Relaxed structures from a DFT study of W(CO)6 adsorbed on α-quartz SiO2(0001) with 9.7 geminal silanols per nm²

They can include metastable forms and reference structures, such as a clean host or a free molecule. Learned potentials proposed many of the starting structures, and made any amorphous part.

A slab (C6H28O90Si35W), relaxed in r2SCAN+rVV10 with the first 56 atoms held:
160
Lattice="12.8783 0 0 -6.4392 11.153 0 0 0 30" pbc="T T F"
O 4.898 0.035 5
H 0.004 0.703 5.009
O 0.299 1.628 5
H 8.283 2.296 5.009
O 8.578 3.221 5
H 3.683 3.89 5.009
O 3.978 4.815 5
H -0.916 5.483 5.009
O -0.621 6.408 5
H 7.363 7.076 5.009
O 7.658 8.001 5
H 2.764 8.669 5.009
O 3.058 9.595 5
H -1.836 10.263 5.009
H 6.634 0.006 5.192
H 2.035 1.599 5.192
H 10.314 3.192 5.192
H 5.714 4.786 5.192
H 1.115 6.379 5.192
H -3.485 7.972 5.192
H 4.794 9.565 5.192
O 7.541 0.274 5.441
O 2.942 1.867 5.441
O -1.658 3.46 5.441
O 6.621 5.053 5.441
O 2.022 6.647 5.441
O -2.578 8.24 5.441
O 5.701 9.833 5.441
Si 4.106 0.968 6.098
Si -0.493 2.562 6.098
Si 7.786 4.155 6.098
Si 3.187 5.748 6.098
Si -1.413 7.341 6.098
Si 6.866 8.935 6.098
Si 2.267 10.528 6.098
O 9.677 0.513 6.697
O 5.077 2.107 6.697
O 0.478 3.7 6.697
O 8.757 5.293 6.697
O 4.157 6.887 6.697
O -0.442 8.48 6.697
O -5.042 10.073 6.697
O -0.869 1.538 7.291
O 7.41 3.131 7.291
O 2.81 4.724 7.291
O -1.789 6.317 7.291
O 6.49 7.911 7.291
O 1.891 9.504 7.291
O -2.709 11.097 7.291
Si 10.744 0.739 7.89
Si 6.144 2.333 7.89
Si 1.545 3.926 7.89
Si -3.054 5.519 7.89
Si 5.224 7.113 7.89
Si 0.625 8.706 7.89
Si -3.974 10.299 7.89
O 6.62 0.914 8.487
O 2.02 2.507 8.485
O 10.294 4.097 8.481
O 5.7 5.694 8.484
O 1.096 7.284 8.48
O -3.502 8.88 8.487
O 4.779 10.473 8.487
O 10.06 1.571 9.093
O 5.466 3.169 9.095
O 0.866 4.762 9.095
O 9.148 6.353 9.097
O 4.545 7.947 9.095
O -0.049 9.54 9.097
O -4.654 11.134 9.094
Si 1.747 1.475 9.698
Si 10.017 3.066 9.694
Si 5.429 4.664 9.699
Si 0.828 6.257 9.697
Si -3.772 7.847 9.701
Si 4.507 9.441 9.701
Si -0.088 11.035 9.7
O 4.895 0.089 10.369
O 0.293 1.687 10.368
O 8.564 3.275 10.368
O 3.977 4.877 10.373
O -0.622 6.469 10.377
O 7.654 8.053 10.376
O 3.055 9.651 10.377
O 7.49 0.117 10.823
O 2.888 1.709 10.819
O -1.722 3.303 10.815
O 6.569 4.901 10.821
O 1.973 6.502 10.811
O -2.631 8.084 10.822
O 5.649 9.675 10.821
Si 4.187 1.024 11.482
Si -0.419 2.628 11.474
Si 7.866 4.215 11.484
Si 3.269 5.82 11.48
Si -1.331 7.406 11.489
Si 6.947 8.992 11.486
Si 2.35 10.589 11.491
O 9.859 0.529 11.998
O 5.258 2.117 11.99
O 0.641 3.739 11.965
O 8.944 5.301 11.99
O 4.337 6.911 11.995
O -0.269 8.504 12
O -4.863 10.088 11.991
O 3.74 0.187 12.789
O -0.856 1.799 12.791
O 7.417 3.384 12.796
O 2.81 4.987 12.786
O -1.779 6.571 12.799
O 6.501 8.164 12.801
O 1.9 9.755 12.801
Si 10.776 0.894 13.287
Si 6.17 2.475 13.282
Si 1.564 4.072 13.255
Si -3.024 5.66 13.284
Si 5.25 7.262 13.29
Si 0.649 8.854 13.292
Si -3.949 10.442 13.284
O 2.316 2.799 13.919
O 6.919 1.234 14
O -2.277 4.415 13.998
O 5.992 6.007 13.993
O 1.387 7.597 13.996
O -3.223 9.193 14.009
O 5.084 10.798 13.996
H 1.902 1.925 14.081
H 6.501 0.377 14.217
H 4.276 3.195 14.205
H 10.197 3.545 14.194
H 5.568 5.151 14.199
H 0.976 6.734 14.193
H -3.63 8.321 14.184
H 4.674 9.931 14.187
H 0.606 0.016 14.265
O 1.563 0.201 14.283
H 8.895 1.596 14.278
O 9.85 1.79 14.294
O 5.232 3.367 14.286
H -0.307 4.734 14.289
O 0.648 4.93 14.304
H 7.971 6.358 14.279
O 8.925 6.554 14.292
H 3.387 7.951 14.323
O 4.336 8.165 14.301
H -1.216 9.572 14.32
O -0.26 9.754 14.311
O 4.195 0.773 15.877
O -0.077 2.281 16.045
O 3.339 5.219 15.964
C 3.601 1.475 16.559
C 3.056 4.326 16.622
C 0.865 2.441 16.675
W 2.555 2.726 17.794
C 4.255 3.017 18.902
C 2.048 1.12 18.964
C 1.517 3.975 19.047
O 5.205 3.18 19.515
O 1.766 0.223 19.612
O 0.94 4.671 19.745

A slab (C6H28O90Si35W), relaxed in r2SCAN+rVV10 with the first 56 atoms held:
160
Lattice="12.8783 0 0 -6.4392 11.153 0 0 0 30" pbc="T T F"
O 4.898 0.035 5
H 0.004 0.703 5.009
O 0.299 1.628 5
H 8.283 2.296 5.009
O 8.578 3.221 5
H 3.683 3.89 5.009
O 3.978 4.815 5
H -0.916 5.483 5.009
O -0.621 6.408 5
H 7.363 7.076 5.009
O 7.658 8.001 5
H 2.764 8.669 5.009
O 3.058 9.595 5
H -1.836 10.263 5.009
H 6.634 0.006 5.192
H 2.035 1.599 5.192
H 10.314 3.192 5.192
H 5.714 4.786 5.192
H 1.115 6.379 5.192
H -3.485 7.972 5.192
H 4.794 9.565 5.192
O 7.541 0.274 5.441
O 2.942 1.867 5.441
O -1.658 3.46 5.441
O 6.621 5.053 5.441
O 2.022 6.647 5.441
O -2.578 8.24 5.441
O 5.701 9.833 5.441
Si 4.106 0.968 6.098
Si -0.493 2.562 6.098
Si 7.786 4.155 6.098
Si 3.187 5.748 6.098
Si -1.413 7.341 6.098
Si 6.866 8.935 6.098
Si 2.267 10.528 6.098
O 9.677 0.513 6.697
O 5.077 2.107 6.697
O 0.478 3.7 6.697
O 8.757 5.293 6.697
O 4.157 6.887 6.697
O -0.442 8.48 6.697
O -5.042 10.073 6.697
O -0.869 1.538 7.291
O 7.41 3.131 7.291
O 2.81 4.724 7.291
O -1.789 6.317 7.291
O 6.49 7.911 7.291
O 1.891 9.504 7.291
O -2.709 11.097 7.291
Si 10.744 0.739 7.89
Si 6.144 2.333 7.89
Si 1.545 3.926 7.89
Si -3.054 5.519 7.89
Si 5.224 7.113 7.89
Si 0.625 8.706 7.89
Si -3.974 10.299 7.89
O 6.619 0.914 8.487
O 2.02 2.507 8.485
O 10.293 4.097 8.482
O 5.7 5.694 8.484
O 1.096 7.284 8.48
O -3.502 8.88 8.487
O 4.778 10.473 8.488
O 10.06 1.571 9.093
O 5.466 3.17 9.095
O 0.866 4.762 9.095
O 9.148 6.353 9.097
O 4.545 7.947 9.095
O -0.049 9.54 9.097
O -4.654 11.134 9.094
Si 1.747 1.475 9.698
Si 10.016 3.066 9.694
Si 5.429 4.664 9.699
Si 0.828 6.257 9.697
Si -3.771 7.847 9.701
Si 4.507 9.441 9.701
Si -0.088 11.035 9.701
O 4.896 0.088 10.371
O 0.293 1.685 10.369
O 8.564 3.273 10.37
O 3.977 4.877 10.374
O -0.621 6.469 10.379
O 7.655 8.052 10.377
O 3.056 9.65 10.379
O 7.491 0.117 10.823
O 2.888 1.708 10.82
O -1.722 3.303 10.815
O 6.57 4.901 10.821
O 1.974 6.503 10.81
O -2.63 8.085 10.822
O 5.65 9.675 10.821
Si 4.187 1.024 11.483
Si -0.419 2.628 11.474
Si 7.866 4.214 11.486
Si 3.269 5.821 11.48
Si -1.331 7.406 11.49
Si 6.947 8.992 11.488
Si 2.35 10.588 11.492
O 9.859 0.529 11.999
O 5.257 2.118 11.991
O 0.642 3.739 11.964
O 8.943 5.301 11.991
O 4.337 6.911 11.996
O -0.269 8.504 12.001
O -4.863 10.088 11.992
O 3.739 0.188 12.791
O -0.856 1.8 12.791
O 7.416 3.384 12.797
O 2.809 4.988 12.786
O -1.78 6.572 12.8
O 6.5 8.165 12.802
O 1.899 9.756 12.803
Si 10.776 0.895 13.288
Si 6.169 2.476 13.284
Si 1.563 4.072 13.254
Si -3.025 5.661 13.286
Si 5.25 7.263 13.291
Si 0.648 8.855 13.293
Si -3.95 10.443 13.285
O 2.316 2.8 13.917
O 6.916 1.235 14.002
O -2.278 4.417 14
O 5.99 6.007 13.994
O 1.386 7.598 13.999
O -3.225 9.195 14.012
O 5.084 10.8 13.998
H 1.903 1.926 14.081
H 6.499 0.377 14.218
H 4.274 3.196 14.207
H 10.198 3.546 14.195
H 5.566 5.152 14.2
H 0.975 6.735 14.194
H -3.631 8.323 14.186
H 4.674 9.932 14.188
H 0.605 0.019 14.265
O 1.562 0.203 14.283
H 8.894 1.597 14.278
O 9.848 1.791 14.294
O 5.229 3.368 14.288
H -0.309 4.734 14.287
O 0.646 4.93 14.303
H 7.97 6.359 14.281
O 8.924 6.556 14.292
H 3.387 7.952 14.325
O 4.336 8.166 14.302
H -1.217 9.572 14.321
O -0.262 9.755 14.312
O 4.172 0.783 15.914
O -0.109 2.277 16.008
O 3.32 5.222 15.959
C 3.566 1.486 16.585
C 0.825 2.445 16.648
C 3.022 4.334 16.617
W 2.495 2.745 17.792
C 4.168 3.049 18.938
C 1.964 1.152 18.97
C 1.428 4.007 19.006
O 1.667 0.266 19.626
O 5.1 3.22 19.575
O 0.835 4.713 19.68

A slab (C6H28O90Si35W), relaxed in r2SCAN+rVV10 with the first 56 atoms held:
160
Lattice="12.8783 0 0 -6.4392 11.153 0 0 0 30" pbc="T T F"
O 4.898 0.035 5
H 0.004 0.703 5.009
O 0.299 1.628 5
H 8.283 2.296 5.009
O 8.578 3.221 5
H 3.683 3.89 5.009
O 3.978 4.815 5
H -0.916 5.483 5.009
O -0.621 6.408 5
H 7.363 7.076 5.009
O 7.658 8.001 5
H 2.764 8.669 5.009
O 3.058 9.595 5
H -1.836 10.263 5.009
H 6.634 0.006 5.192
H 2.035 1.599 5.192
H 10.314 3.192 5.192
H 5.714 4.786 5.192
H 1.115 6.379 5.192
H -3.485 7.972 5.192
H 4.794 9.565 5.192
O 7.541 0.274 5.441
O 2.942 1.867 5.441
O -1.658 3.46 5.441
O 6.621 5.053 5.441
O 2.022 6.647 5.441
O -2.578 8.24 5.441
O 5.701 9.833 5.441
Si 4.106 0.968 6.098
Si -0.493 2.562 6.098
Si 7.786 4.155 6.098
Si 3.187 5.748 6.098
Si -1.413 7.341 6.098
Si 6.866 8.935 6.098
Si 2.267 10.528 6.098
O 9.677 0.513 6.697
O 5.077 2.107 6.697
O 0.478 3.7 6.697
O 8.757 5.293 6.697
O 4.157 6.887 6.697
O -0.442 8.48 6.697
O -5.042 10.073 6.697
O -0.869 1.538 7.291
O 7.41 3.131 7.291
O 2.81 4.724 7.291
O -1.789 6.317 7.291
O 6.49 7.911 7.291
O 1.891 9.504 7.291
O -2.709 11.097 7.291
Si 10.744 0.739 7.89
Si 6.144 2.333 7.89
Si 1.545 3.926 7.89
Si -3.054 5.519 7.89
Si 5.224 7.113 7.89
Si 0.625 8.706 7.89
Si -3.974 10.299 7.89
O 6.624 0.914 8.48
O 2.017 2.507 8.487
O 10.295 4.097 8.482
O 5.695 5.693 8.487
O 1.097 7.287 8.487
O -3.504 8.879 8.488
O 4.774 10.471 8.484
O 10.069 1.574 9.098
O 5.467 3.167 9.097
O 0.866 4.763 9.095
O 9.149 6.349 9.097
O 4.542 7.947 9.094
O -0.05 9.543 9.096
O -4.653 11.137 9.093
Si 1.749 1.476 9.702
Si 10.03 3.07 9.7
Si 5.43 4.662 9.703
Si 0.829 6.256 9.703
Si -3.776 7.843 9.697
Si 4.504 9.441 9.699
Si -0.084 11.039 9.696
O 4.903 0.101 10.367
O 0.3 1.684 10.386
O 8.582 3.278 10.386
O 3.981 4.87 10.386
O -0.621 6.469 10.384
O 7.639 8.028 10.357
O 3.056 9.65 10.383
O 7.496 0.125 10.817
O 2.894 1.714 10.819
O -1.701 3.314 10.813
O 6.575 4.899 10.819
O 1.974 6.493 10.819
O -2.639 8.081 10.822
O 5.653 9.676 10.812
Si 4.196 1.036 11.48
Si -0.409 2.632 11.489
Si 7.871 4.22 11.493
Si 3.272 5.816 11.492
Si -1.336 7.409 11.49
Si 6.948 8.98 11.466
Si 2.349 10.594 11.491
O -4.83 10.057 11.939
O 9.861 0.53 12.001
O 5.258 2.13 11.999
O 0.662 3.725 11.996
O 8.936 5.317 12.002
O 4.339 6.912 11.997
O -0.277 8.514 11.997
O 3.747 0.189 12.782
O -0.869 1.811 12.802
O 7.415 3.395 12.806
O 2.818 4.993 12.808
O -1.784 6.585 12.806
O 6.501 8.175 12.793
O 1.889 9.769 12.803
Si -3.957 10.449 13.245
Si 10.764 0.906 13.296
Si 6.166 2.491 13.295
Si 1.568 4.088 13.293
Si -3.035 5.682 13.296
Si 5.249 7.278 13.291
Si 0.637 8.868 13.291
O 6.909 1.243 14.007
O 2.298 2.835 14.013
O -2.298 4.437 14.019
O 5.98 6.031 14.014
O 1.378 7.617 13.999
O -3.254 9.23 14.04
O 5.081 10.818 14.015
H 0.553 0.035 14.124
H 1.884 1.955 14.126
O 1.509 0.23 14.174
H 6.492 0.385 14.218
H 10.175 3.568 14.211
H 5.57 5.162 14.195
H 0.971 6.747 14.186
H -3.653 8.349 14.195
H 4.686 9.938 14.186
H 8.874 1.599 14.281
O 9.829 1.793 14.3
H 4.291 3.179 14.309
O 5.241 3.392 14.299
H -0.302 4.774 14.321
O 0.647 4.992 14.297
H 7.969 6.401 14.307
O 8.923 6.593 14.297
H 3.369 8 14.272
O 4.323 8.193 14.284
H -1.235 9.587 14.304
O -0.279 9.766 14.306
O 7.073 8.856 15.989
O 4.006 0.635 16.055
O -0.198 2.108 16.054
C 3.1 0.448 16.729
C 0.389 1.397 16.731
C -5.512 9.716 16.686
W 1.462 0.113 17.91
C 2.009 1.674 19.122
C -3.887 9.975 19.07
C 6.242 10.929 19.068
O -3.277 9.254 19.714
O 5.316 10.741 19.709
O 2.315 2.544 19.796

A slab (C6H28O90Si35W), relaxed in r2SCAN+rVV10 with the first 56 atoms held:
160
Lattice="12.8783 0 0 -6.4392 11.153 0 0 0 30" pbc="T T F"
O 4.898 0.035 5
H 0.004 0.703 5.009
O 0.299 1.628 5
H 8.283 2.296 5.009
O 8.578 3.221 5
H 3.683 3.89 5.009
O 3.978 4.815 5
H -0.916 5.483 5.009
O -0.621 6.408 5
H 7.363 7.076 5.009
O 7.658 8.001 5
H 2.764 8.669 5.009
O 3.058 9.595 5
H -1.836 10.263 5.009
H 6.634 0.006 5.192
H 2.035 1.599 5.192
H 10.314 3.192 5.192
H 5.714 4.786 5.192
H 1.115 6.379 5.192
H -3.485 7.972 5.192
H 4.794 9.565 5.192
O 7.541 0.274 5.441
O 2.942 1.867 5.441
O -1.658 3.46 5.441
O 6.621 5.053 5.441
O 2.022 6.647 5.441
O -2.578 8.24 5.441
O 5.701 9.833 5.441
Si 4.106 0.968 6.098
Si -0.493 2.562 6.098
Si 7.786 4.155 6.098
Si 3.187 5.748 6.098
Si -1.413 7.341 6.098
Si 6.866 8.935 6.098
Si 2.267 10.528 6.098
O 9.677 0.513 6.697
O 5.077 2.107 6.697
O 0.478 3.7 6.697
O 8.757 5.293 6.697
O 4.157 6.887 6.697
O -0.442 8.48 6.697
O -5.042 10.073 6.697
O -0.869 1.538 7.291
O 7.41 3.131 7.291
O 2.81 4.724 7.291
O -1.789 6.317 7.291
O 6.49 7.911 7.291
O 1.891 9.504 7.291
O -2.709 11.097 7.291
Si 10.744 0.739 7.89
Si 6.144 2.333 7.89
Si 1.545 3.926 7.89
Si -3.054 5.519 7.89
Si 5.224 7.113 7.89
Si 0.625 8.706 7.89
Si -3.974 10.299 7.89
O 6.624 0.914 8.479
O 2.016 2.507 8.487
O 10.295 4.096 8.48
O 5.694 5.693 8.487
O 1.096 7.287 8.486
O -3.505 8.878 8.487
O 4.774 10.471 8.484
O 10.069 1.574 9.098
O 5.467 3.167 9.097
O 0.866 4.763 9.095
O 9.15 6.348 9.097
O 4.542 7.947 9.094
O -0.05 9.543 9.096
O -4.653 11.136 9.093
Si 1.749 1.476 9.701
Si 10.03 3.07 9.699
Si 5.43 4.662 9.703
Si 0.829 6.257 9.703
Si -3.776 7.842 9.697
Si 4.504 9.441 9.699
Si -0.084 11.039 9.695
O 4.902 0.101 10.364
O 0.3 1.683 10.386
O 8.582 3.279 10.385
O 3.981 4.87 10.386
O -0.62 6.47 10.384
O 7.638 8.027 10.356
O 3.056 9.65 10.383
O 7.496 0.125 10.815
O 2.893 1.714 10.819
O -1.7 3.316 10.81
O 6.576 4.899 10.818
O 1.976 6.494 10.818
O -2.639 8.081 10.822
O 5.653 9.675 10.812
Si 4.195 1.035 11.479
Si -0.409 2.634 11.487
Si 7.871 4.221 11.491
Si 3.272 5.816 11.491
Si -1.336 7.409 11.49
Si 6.949 8.979 11.465
Si 2.348 10.594 11.49
O -4.829 10.056 11.937
O 9.86 0.53 11.999
O 5.257 2.129 11.997
O 0.662 3.726 11.994
O 8.936 5.318 12.001
O 4.341 6.912 11.995
O -0.278 8.515 11.996
O 3.747 0.187 12.78
O -0.871 1.814 12.8
O 7.415 3.395 12.804
O 2.817 4.995 12.807
O -1.785 6.585 12.806
O 6.503 8.175 12.793
O 1.887 9.771 12.802
Si -3.958 10.45 13.243
Si 10.763 0.907 13.293
Si 6.165 2.491 13.292
Si 1.567 4.089 13.291
Si -3.035 5.682 13.296
Si 5.249 7.279 13.29
Si 0.636 8.868 13.29
O 6.908 1.244 14.005
O 2.297 2.836 14.01
O -2.299 4.436 14.019
O 5.979 6.032 14.015
O 1.377 7.617 13.997
O -3.259 9.233 14.045
O 5.081 10.82 14.012
H 0.551 0.037 14.118
H 1.884 1.954 14.116
O 1.506 0.235 14.166
H 6.49 0.385 14.216
H 10.173 3.568 14.21
H 5.57 5.161 14.192
H 0.971 6.747 14.184
H -3.658 8.352 14.198
H 4.687 9.94 14.185
H 8.872 1.598 14.277
O 9.827 1.793 14.298
H 4.292 3.181 14.307
O 5.242 3.396 14.294
H -0.3 4.771 14.327
O 0.647 4.993 14.296
H 7.968 6.399 14.307
O 8.922 6.593 14.296
H 3.37 8.002 14.27
O 4.324 8.195 14.281
H -1.235 9.587 14.305
O -0.279 9.767 14.306
O 3.984 0.694 16.028
O -0.241 2.169 16.003
O 7.062 8.92 16.061
C 3.079 0.534 16.711
C 0.358 1.481 16.694
C -5.527 9.802 16.731
W 1.444 0.239 17.906
C 1.988 1.844 19.06
C -3.901 10.145 19.11
C 6.23 11.089 19.081
O 2.292 2.74 19.7
O 5.308 10.92 19.734
O -3.291 9.449 19.78
